Relaxed structures from a DFT study of MoO(HCl)(NH2)Cl3 adsorbed on Mo/N-terminated β-Mo2N(001)

They can include metastable forms and reference structures, such as a clean host or a free molecule. Learned potentials proposed many of the starting structures, and made any amorphous part.

A slab (Cl4H3Mo73N37O), relaxed in rev-vdW-DF2 with the first 72 atoms held:
118
Lattice="12.0037 0 0 -3.0009 9.0027 0 0 0 30" pbc="T T F"
Mo 1.511 1.5 6
Mo 7.512 1.5 6
Mo -1.49 4.501 6
Mo 4.511 4.501 6
Mo 1.51 7.502 6
Mo 7.512 7.502 6
N 0.01 0 6.094
N 6.012 0 6.094
N 3.011 3.001 6.094
N 9.013 3.001 6.094
N 0.01 6.002 6.094
N 6.012 6.002 6.094
Mo 4.511 1.5 6.189
Mo 10.513 1.5 6.189
Mo 1.511 4.501 6.189
Mo 7.512 4.501 6.189
Mo -1.49 7.502 6.189
Mo 4.511 7.502 6.189
Mo 3.011 0 7.997
Mo 9.013 0 7.997
Mo 0.01 3.001 7.997
Mo 6.012 3.001 7.997
Mo 3.011 6.002 7.997
Mo 9.013 6.002 7.997
N 1.511 1.5 8.091
N 7.512 1.5 8.091
N -1.49 4.501 8.091
N 4.511 4.501 8.091
N 1.51 7.502 8.091
N 7.512 7.502 8.091
Mo 0.01 0 8.185
Mo 6.012 0 8.185
Mo 3.011 3.001 8.185
Mo 9.013 3.001 8.185
Mo 0.01 6.002 8.185
Mo 6.012 6.002 8.185
Mo 4.511 1.5 9.993
Mo 10.513 1.5 9.993
Mo 1.511 4.501 9.993
Mo 7.512 4.501 9.993
Mo -1.49 7.502 9.993
Mo 4.511 7.502 9.993
N 3.011 0 10.088
N 9.013 0 10.088
N 0.01 3.001 10.088
N 6.012 3.001 10.088
N 3.011 6.002 10.088
N 9.013 6.002 10.088
Mo 1.511 1.5 10.182
Mo 7.512 1.5 10.182
Mo -1.49 4.501 10.182
Mo 4.511 4.501 10.182
Mo 1.51 7.502 10.182
Mo 7.512 7.502 10.182
Mo 0.01 0 11.99
Mo 6.012 0 11.99
Mo 3.011 3.001 11.99
Mo 9.013 3.001 11.99
Mo 0.01 6.002 11.99
Mo 6.012 6.002 11.99
N 4.511 1.5 12.084
N 10.513 1.5 12.084
N 1.511 4.501 12.084
N 7.512 4.501 12.084
N -1.49 7.502 12.084
N 4.511 7.502 12.084
Mo 3.011 0 12.178
Mo 9.013 0 12.178
Mo 0.01 3.001 12.178
Mo 6.012 3.001 12.178
Mo 3.011 6.002 12.178
Mo 9.013 6.002 12.178
N 6.017 0 14.023
Mo 1.505 1.536 13.984
N 3.016 3.001 14.04
N 0.013 6.001 14.044
Mo 1.516 7.502 14.021
N 0.006 0.011 14.056
N 9.009 3.01 14.073
N 6.004 5.997 14.077
Mo 7.485 1.488 14.181
Mo -1.493 4.542 14.188
Mo 4.494 4.472 14.199
Mo -1.526 7.442 14.223
Mo 7.513 7.524 14.175
Mo 4.55 1.538 14.27
Mo 10.513 1.485 14.256
Mo 1.517 4.503 14.284
Mo 7.51 4.497 14.274
Mo 4.505 7.511 14.277
Mo -0.014 2.998 15.942
Mo 9.043 0.02 15.985
N 1.476 1.621 16.035
Mo 6.045 3.037 15.986
Mo 3.007 6.008 15.958
Mo 8.982 5.975 15.972
Mo 6.013 0.051 16.089
Mo 3.094 3.015 16.118
Mo 9.054 2.976 16.058
Mo 0.001 5.95 16.109
Mo 6.015 6.029 16.063
N 1.527 7.487 16.094
Mo -2.917 8.886 16.091
Mo -0.061 8.938 16.069
N 7.535 1.52 16.328
N 4.559 4.542 16.36
N 10.469 4.509 16.354
N 7.501 7.507 16.356
O -1.57 8.549 17.508
Cl 5.501 0.118 18.522
Cl 3.16 2.459 18.564
Cl 0.178 6.473 18.633
Mo -0.088 8.929 18.725
H 0.397 0.277 19.46
N 1.347 0.208 19.835
H 5.218 0.03 20.799
H 1.39 0.483 20.818
Cl 1.03 8.917 21.334

A slab (Cl4H3Mo73N37O), relaxed in rev-vdW-DF2 with the first 72 atoms held:
118
Lattice="12.0037 0 0 -3.0009 9.0027 0 0 0 30" pbc="T T F"
Mo 1.511 1.5 6
Mo 7.512 1.5 6
Mo -1.49 4.501 6
Mo 4.511 4.501 6
Mo 1.51 7.502 6
Mo 7.512 7.502 6
N 0.01 0 6.094
N 6.012 0 6.094
N 3.011 3.001 6.094
N 9.013 3.001 6.094
N 0.01 6.002 6.094
N 6.012 6.002 6.094
Mo 4.511 1.5 6.189
Mo 10.513 1.5 6.189
Mo 1.511 4.501 6.189
Mo 7.512 4.501 6.189
Mo -1.49 7.502 6.189
Mo 4.511 7.502 6.189
Mo 3.011 0 7.997
Mo 9.013 0 7.997
Mo 0.01 3.001 7.997
Mo 6.012 3.001 7.997
Mo 3.011 6.002 7.997
Mo 9.013 6.002 7.997
N 1.511 1.5 8.091
N 7.512 1.5 8.091
N -1.49 4.501 8.091
N 4.511 4.501 8.091
N 1.51 7.502 8.091
N 7.512 7.502 8.091
Mo 0.01 0 8.185
Mo 6.012 0 8.185
Mo 3.011 3.001 8.185
Mo 9.013 3.001 8.185
Mo 0.01 6.002 8.185
Mo 6.012 6.002 8.185
Mo 4.511 1.5 9.993
Mo 10.513 1.5 9.993
Mo 1.511 4.501 9.993
Mo 7.512 4.501 9.993
Mo -1.49 7.502 9.993
Mo 4.511 7.502 9.993
N 3.011 0 10.088
N 9.013 0 10.088
N 0.01 3.001 10.088
N 6.012 3.001 10.088
N 3.011 6.002 10.088
N 9.013 6.002 10.088
Mo 1.511 1.5 10.182
Mo 7.512 1.5 10.182
Mo -1.49 4.501 10.182
Mo 4.511 4.501 10.182
Mo 1.51 7.502 10.182
Mo 7.512 7.502 10.182
Mo 0.01 0 11.99
Mo 6.012 0 11.99
Mo 3.011 3.001 11.99
Mo 9.013 3.001 11.99
Mo 0.01 6.002 11.99
Mo 6.012 6.002 11.99
N 4.511 1.5 12.084
N 10.513 1.5 12.084
N 1.511 4.501 12.084
N 7.512 4.501 12.084
N -1.49 7.502 12.084
N 4.511 7.502 12.084
Mo 3.011 0 12.178
Mo 9.013 0 12.178
Mo 0.01 3.001 12.178
Mo 6.012 3.001 12.178
Mo 3.011 6.002 12.178
Mo 9.013 6.002 12.178
N 0.007 0 14.026
N 9.007 3.016 14.045
N 0.011 5.989 14.045
N 2.994 9 14.049
Mo 7.504 1.525 14.123
N 3.017 2.981 14.054
Mo -1.481 4.49 14.1
N 6.004 6.003 14.05
Mo 7.524 7.526 14.127
Mo 1.508 1.456 14.169
Mo 1.503 4.475 14.249
Mo 4.532 4.476 14.168
Mo 7.459 4.47 14.244
Mo -1.486 7.515 14.237
Mo 1.474 7.491 14.161
Mo 4.517 1.503 14.255
Mo 10.504 1.535 14.25
Mo 4.523 7.507 14.258
Mo 6.015 8.988 15.948
Mo 0.003 3.028 15.961
Mo 2.995 3.045 16.041
Mo 6.067 3.038 16.007
Mo 3.029 6.001 15.966
Mo 5.975 6.006 16.048
Mo 3.035 8.969 16.034
Mo 8.882 3.004 16.088
Mo -0.007 6.084 16.114
Mo 9.06 6.053 16.059
Mo -2.926 8.978 16.137
Mo -0.002 8.997 16.093
N 7.496 1.424 16.237
N 10.506 4.449 16.194
N 7.462 7.523 16.239
N 1.505 1.568 16.277
N 4.508 4.499 16.334
N 1.576 7.491 16.268
Cl 7.359 3.595 18.114
O 9.128 6.163 18.065
Mo -1.549 7.416 18.063
N -2.957 8.993 18.245
Cl 0.22 5.76 18.548
Cl 3.162 0.181 18.587
H 0.403 0.832 18.707
H 8.185 8.698 18.715
Cl -1.782 7.351 20.926
H -0.705 8.062 21.058

A slab (Cl4H3Mo73N37O), relaxed in rev-vdW-DF2 with the first 72 atoms held:
118
Lattice="12.0037 0 0 -3.0009 9.0027 0 0 0 30" pbc="T T F"
Mo 1.511 1.5 6
Mo 7.512 1.5 6
Mo -1.49 4.501 6
Mo 4.511 4.501 6
Mo 1.51 7.502 6
Mo 7.512 7.502 6
N 0.01 0 6.094
N 6.012 0 6.094
N 3.011 3.001 6.094
N 9.013 3.001 6.094
N 0.01 6.002 6.094
N 6.012 6.002 6.094
Mo 4.511 1.5 6.189
Mo 10.513 1.5 6.189
Mo 1.511 4.501 6.189
Mo 7.512 4.501 6.189
Mo -1.49 7.502 6.189
Mo 4.511 7.502 6.189
Mo 3.011 0 7.997
Mo 9.013 0 7.997
Mo 0.01 3.001 7.997
Mo 6.012 3.001 7.997
Mo 3.011 6.002 7.997
Mo 9.013 6.002 7.997
N 1.511 1.5 8.091
N 7.512 1.5 8.091
N -1.49 4.501 8.091
N 4.511 4.501 8.091
N 1.51 7.502 8.091
N 7.512 7.502 8.091
Mo 0.01 0 8.185
Mo 6.012 0 8.185
Mo 3.011 3.001 8.185
Mo 9.013 3.001 8.185
Mo 0.01 6.002 8.185
Mo 6.012 6.002 8.185
Mo 4.511 1.5 9.993
Mo 10.513 1.5 9.993
Mo 1.511 4.501 9.993
Mo 7.512 4.501 9.993
Mo -1.49 7.502 9.993
Mo 4.511 7.502 9.993
N 3.011 0 10.088
N 9.013 0 10.088
N 0.01 3.001 10.088
N 6.012 3.001 10.088
N 3.011 6.002 10.088
N 9.013 6.002 10.088
Mo 1.511 1.5 10.182
Mo 7.512 1.5 10.182
Mo -1.49 4.501 10.182
Mo 4.511 4.501 10.182
Mo 1.51 7.502 10.182
Mo 7.512 7.502 10.182
Mo 0.01 0 11.99
Mo 6.012 0 11.99
Mo 3.011 3.001 11.99
Mo 9.013 3.001 11.99
Mo 0.01 6.002 11.99
Mo 6.012 6.002 11.99
N 4.511 1.5 12.084
N 10.513 1.5 12.084
N 1.511 4.501 12.084
N 7.512 4.501 12.084
N -1.49 7.502 12.084
N 4.511 7.502 12.084
Mo 3.011 0 12.178
Mo 9.013 0 12.178
Mo 0.01 3.001 12.178
Mo 6.012 3.001 12.178
Mo 3.011 6.002 12.178
Mo 9.013 6.002 12.178
N 6.012 6.008 14.044
N 3.009 8.997 14.023
N 0.008 0.004 14.063
Mo 7.509 1.483 14.134
N 3.002 3 14.052
N 9.017 2.996 14.054
Mo 4.509 4.499 14.084
N 0.006 6.005 14.066
Mo 1.518 1.501 14.164
Mo -1.483 4.495 14.16
Mo 1.529 7.501 14.157
Mo 7.502 7.481 14.175
Mo 4.526 1.5 14.271
Mo 10.501 1.493 14.271
Mo 1.495 4.496 14.265
Mo 7.492 4.514 14.266
Mo -1.495 7.507 14.264
Mo 4.489 7.511 14.286
Mo 9.036 0.029 16.03
Mo 0.011 3 15.969
Mo 2.964 2.958 16.044
Mo 6.033 3.008 15.958
Mo 8.994 3.083 16.042
Mo 3.075 6.029 16.012
Mo 9.027 6.015 15.986
Mo -0.002 8.987 15.973
Mo 5.96 0.063 16.109
Mo -0.022 5.993 16.059
Mo 5.946 6.045 16.095
Mo -2.967 8.996 16.054
N 7.533 1.524 16.248
N 4.51 4.419 16.164
N 1.495 7.491 16.274
N 7.537 7.475 16.307
N 1.491 1.481 16.357
N -1.483 4.497 16.35
N 9.191 0.182 18.22
Cl 4.477 6.367 18.191
H 9.327 1.193 18.365
H 7.097 8.761 18.468
Cl 5.788 0.242 18.575
Mo 4.855 8.66 19.796
Cl 6.598 7.272 20.617
O 7.951 1.047 20.708
Cl 3.515 7.194 21.371
H 4.651 6.603 21.734

A slab (Cl4H3Mo73N37O), relaxed in rev-vdW-DF2 with the first 72 atoms held:
118
Lattice="12.0037 0 0 -3.0009 9.0027 0 0 0 30" pbc="T T F"
Mo 1.511 1.5 6
Mo 7.512 1.5 6
Mo -1.49 4.501 6
Mo 4.511 4.501 6
Mo 1.51 7.502 6
Mo 7.512 7.502 6
N 0.01 0 6.094
N 6.012 0 6.094
N 3.011 3.001 6.094
N 9.013 3.001 6.094
N 0.01 6.002 6.094
N 6.012 6.002 6.094
Mo 4.511 1.5 6.189
Mo 10.513 1.5 6.189
Mo 1.511 4.501 6.189
Mo 7.512 4.501 6.189
Mo -1.49 7.502 6.189
Mo 4.511 7.502 6.189
Mo 3.011 0 7.997
Mo 9.013 0 7.997
Mo 0.01 3.001 7.997
Mo 6.012 3.001 7.997
Mo 3.011 6.002 7.997
Mo 9.013 6.002 7.997
N 1.511 1.5 8.091
N 7.512 1.5 8.091
N -1.49 4.501 8.091
N 4.511 4.501 8.091
N 1.51 7.502 8.091
N 7.512 7.502 8.091
Mo 0.01 0 8.185
Mo 6.012 0 8.185
Mo 3.011 3.001 8.185
Mo 9.013 3.001 8.185
Mo 0.01 6.002 8.185
Mo 6.012 6.002 8.185
Mo 4.511 1.5 9.993
Mo 10.513 1.5 9.993
Mo 1.511 4.501 9.993
Mo 7.512 4.501 9.993
Mo -1.49 7.502 9.993
Mo 4.511 7.502 9.993
N 3.011 0 10.088
N 9.013 0 10.088
N 0.01 3.001 10.088
N 6.012 3.001 10.088
N 3.011 6.002 10.088
N 9.013 6.002 10.088
Mo 1.511 1.5 10.182
Mo 7.512 1.5 10.182
Mo -1.49 4.501 10.182
Mo 4.511 4.501 10.182
Mo 1.51 7.502 10.182
Mo 7.512 7.502 10.182
Mo 0.01 0 11.99
Mo 6.012 0 11.99
Mo 3.011 3.001 11.99
Mo 9.013 3.001 11.99
Mo 0.01 6.002 11.99
Mo 6.012 6.002 11.99
N 4.511 1.5 12.084
N 10.513 1.5 12.084
N 1.511 4.501 12.084
N 7.512 4.501 12.084
N -1.49 7.502 12.084
N 4.511 7.502 12.084
Mo 3.011 0 12.178
Mo 9.013 0 12.178
Mo 0.01 3.001 12.178
Mo 6.012 3.001 12.178
Mo 3.011 6.002 12.178
Mo 9.013 6.002 12.178
Mo 1.507 7.514 13.936
N 6.011 0 14.047
N 0.001 0.011 14.065
N 3.02 2.994 14.055
N 9.002 3.01 14.079
N 0.017 5.996 14.066
N 6.009 6 14.055
Mo 7.521 7.497 14.134
Mo 1.481 1.493 14.177
Mo 4.55 1.541 14.238
Mo 7.478 1.498 14.185
Mo -1.481 4.528 14.205
Mo 4.527 4.496 14.171
Mo 7.466 4.465 14.247
Mo -1.505 7.46 14.221
Mo 10.526 1.522 14.268
Mo 1.494 4.456 14.258
Mo 4.526 7.525 14.268
N 1.571 7.491 15.945
Mo 8.995 0.014 15.983
Mo -0.002 2.948 16.013
Mo 3.019 3.002 16.041
Mo 6.03 3.026 15.99
Mo 2.972 5.978 15.96
Mo 5.965 5.994 16.049
Mo 0.05 8.955 16.048
Mo 6.049 0.067 16.067
Mo 9.023 3.017 16.069
Mo -0.038 5.936 16.124
Mo 9.074 6.122 16.095
Mo -2.847 8.906 16.109
N 7.421 7.532 16.236
N 1.521 1.536 16.327
N 7.535 1.549 16.381
N 4.517 4.474 16.355
N 10.485 4.454 16.373
O -2.328 7.512 17.498
Cl 4.303 0.308 18.198
Cl 1.298 5.734 18.177
Mo -0.515 7.603 18.508
H 0.428 0.187 19.084
N -1.591 9 19.307
Cl -1.588 5.66 19.655
H 1.746 0.558 20.093
H -0.433 6.426 20.744
Cl 0.56 7.446 20.922

A slab (Cl4H3Mo73N37O, net moment 0.6 μB), relaxed in rev-vdW-DF2 with the first 72 atoms held:
118
Lattice="12.0037 0 0 -3.0009 9.0027 0 0 0 30" pbc="T T F"
Mo 1.511 1.5 6
Mo 7.512 1.5 6
Mo -1.49 4.501 6
Mo 4.511 4.501 6
Mo 1.51 7.502 6
Mo 7.512 7.502 6
N 0.01 0 6.094
N 6.012 0 6.094
N 3.011 3.001 6.094
N 9.013 3.001 6.094
N 0.01 6.002 6.094
N 6.012 6.002 6.094
Mo 4.511 1.5 6.189
Mo 10.513 1.5 6.189
Mo 1.511 4.501 6.189
Mo 7.512 4.501 6.189
Mo -1.49 7.502 6.189
Mo 4.511 7.502 6.189
Mo 3.011 0 7.997
Mo 9.013 0 7.997
Mo 0.01 3.001 7.997
Mo 6.012 3.001 7.997
Mo 3.011 6.002 7.997
Mo 9.013 6.002 7.997
N 1.511 1.5 8.091
N 7.512 1.5 8.091
N -1.49 4.501 8.091
N 4.511 4.501 8.091
N 1.51 7.502 8.091
N 7.512 7.502 8.091
Mo 0.01 0 8.185
Mo 6.012 0 8.185
Mo 3.011 3.001 8.185
Mo 9.013 3.001 8.185
Mo 0.01 6.002 8.185
Mo 6.012 6.002 8.185
Mo 4.511 1.5 9.993
Mo 10.513 1.5 9.993
Mo 1.511 4.501 9.993
Mo 7.512 4.501 9.993
Mo -1.49 7.502 9.993
Mo 4.511 7.502 9.993
N 3.011 0 10.088
N 9.013 0 10.088
N 0.01 3.001 10.088
N 6.012 3.001 10.088
N 3.011 6.002 10.088
N 9.013 6.002 10.088
Mo 1.511 1.5 10.182
Mo 7.512 1.5 10.182
Mo -1.49 4.501 10.182
Mo 4.511 4.501 10.182
Mo 1.51 7.502 10.182
Mo 7.512 7.502 10.182
Mo 0.01 0 11.99
Mo 6.012 0 11.99
Mo 3.011 3.001 11.99
Mo 9.013 3.001 11.99
Mo 0.01 6.002 11.99
Mo 6.012 6.002 11.99
N 4.511 1.5 12.084
N 10.513 1.5 12.084
N 1.511 4.501 12.084
N 7.512 4.501 12.084
N -1.49 7.502 12.084
N 4.511 7.502 12.084
Mo 3.011 0 12.178
Mo 9.013 0 12.178
Mo 0.01 3.001 12.178
Mo 6.012 3.001 12.178
Mo 3.011 6.002 12.178
Mo 9.013 6.002 12.178
Mo 1.555 7.477 13.949
N -0.001 0.007 14.039
N 6.016 0.003 14.049
Mo 1.5 1.513 14.004
N 3.021 3 14.016
N 9.009 3.002 14.081
N 0.021 6.006 14.055
N 6.013 6.006 14.077
Mo 7.487 1.482 14.209
Mo -1.476 4.521 14.176
Mo 4.517 4.457 14.182
Mo -1.568 7.469 14.227
Mo 7.537 7.52 14.204
Mo 4.554 1.539 14.267
Mo 10.523 1.499 14.281
Mo 1.52 4.498 14.267
Mo 7.503 4.5 14.276
Mo 4.492 7.507 14.278
Mo 0.015 3.027 15.945
Mo 3.033 5.998 15.938
Mo 6.054 3.018 15.996
Mo 8.97 5.98 15.974
N 1.625 7.463 15.995
Mo 6.002 9 15.995
Mo 6.001 0.075 16.136
N 1.482 1.541 16.067
Mo 3.054 3.002 16.084
Mo 9.039 2.999 16.067
Mo 5.982 6.036 16.062
Mo -0.11 6.083 16.078
Mo -0.057 8.951 16.054
Mo 9.002 8.987 16.15
N 4.557 4.494 16.337
N 7.556 1.529 16.378
N 10.497 4.507 16.353
N 7.492 7.493 16.377
O -0.373 7.441 17.518
N 0.582 0.051 18.316
Cl 3.024 2.477 18.46
Cl 5.378 0 18.589
Mo -0.249 8.974 18.624
H 0.22 0.918 18.734
H 9.146 8.296 18.856
Cl -0.432 7.063 20.281
Cl 2.533 0.963 21.086
H -0.491 8.502 21.125
